Relaxed structures from a DFT study of one Zn atom on free-standing monolayer 1T-HfS2 with one S vacancy in the upper face

They can include metastable forms and reference structures, such as a clean host or a free molecule. Learned potentials proposed many of the starting structures, and made any amorphous part.

A slab (Hf16S31Zn), relaxed in r2SCAN+rVV10:
48
Lattice="14.5334 0 0 -7.2667 12.5863 0 0 0 17" pbc="T T F"
S 3.769 2.179 6.898
S 10.76 2.178 6.9
S 7.265 8.233 6.9
S -0.003 2.087 6.979
S -1.842 5.249 7.048
S 1.837 5.249 7.047
S -3.644 8.37 7.048
S -0.002 8.392 7.016
S 3.64 8.371 7.048
S -5.463 11.544 6.979
S 5.458 11.545 6.98
S -1.805 11.556 7.048
S 1.8 11.557 7.048
S 7.265 2.119 7.097
S 5.466 5.236 7.096
S 9.064 5.235 7.097
Hf 2.016 1.167 8.174
Hf 12.513 1.166 8.177
Hf 7.264 10.257 8.176
Hf -0.002 4.211 8.426
Hf -3.623 10.482 8.427
Hf 3.618 10.482 8.427
Hf 5.5 1.04 8.526
Hf 9.029 1.04 8.527
Hf 3.649 4.246 8.525
Hf 10.881 4.246 8.527
Hf -1.809 7.349 8.483
Hf 1.805 7.349 8.482
Hf 5.414 7.303 8.526
Hf 9.116 7.303 8.527
Hf -0.002 10.478 8.483
Hf 7.265 4.197 8.602
S 3.523 0.034 9.838
S 11.005 0.034 9.839
S 1.789 3.038 9.837
S 12.741 3.038 9.838
S 5.53 9.518 9.838
S 8.999 9.518 9.838
S -0.002 6.258 9.909
S -1.85 9.459 9.91
S 1.845 9.458 9.91
S 5.428 3.137 9.969
S 9.1 3.137 9.97
S -3.624 6.301 10.004
S 3.62 6.3 10.003
S 7.264 6.317 9.97
S -0.002 12.574 10.004
Zn 0.001 0.003 10.102

A slab (Hf16S31Zn), relaxed in r2SCAN+rVV10:
48
Lattice="14.5334 0 0 -7.2667 12.5863 0 0 0 17" pbc="T T F"
Zn -0.001 0 5.561
S 3.779 2.184 8.319
S 10.75 2.184 8.32
S 7.264 8.222 8.319
S -0.003 2.022 8.51
S 7.264 2.12 8.504
S -1.827 5.249 8.486
S 1.822 5.249 8.486
S 5.467 5.234 8.504
S 9.063 5.235 8.504
S -3.636 8.383 8.487
S -0.002 8.392 8.463
S 3.632 8.383 8.486
S -1.812 11.544 8.487
S 1.807 11.544 8.486
S -5.518 11.577 8.51
S 5.514 11.578 8.51
Hf 2.087 1.207 9.644
Hf 12.442 1.207 9.646
Hf 7.265 10.176 9.644
Hf -0.002 4.204 9.907
Hf -1.815 7.345 9.91
Hf 1.811 7.345 9.909
Hf -3.629 10.486 9.907
Hf -0.001 10.486 9.909
Hf 3.625 10.486 9.906
Hf 5.52 1.045 9.954
Hf 9.008 1.046 9.954
Hf 7.265 4.197 9.993
Hf 3.664 4.262 9.954
Hf 10.866 4.262 9.954
Hf 5.408 7.283 9.954
Hf 9.121 7.283 9.955
S 3.56 0.043 11.28
S 10.968 0.043 11.28
S 1.816 3.065 11.279
S 12.714 3.066 11.28
S 5.52 9.481 11.279
S 9.009 9.482 11.28
S 5.441 3.144 11.389
S 9.088 3.144 11.389
S -3.626 6.3 11.439
S -0.002 6.273 11.354
S 3.622 6.3 11.438
S 7.265 6.302 11.389
S -1.837 9.451 11.353
S 1.833 9.451 11.353
S -0.002 12.576 11.438
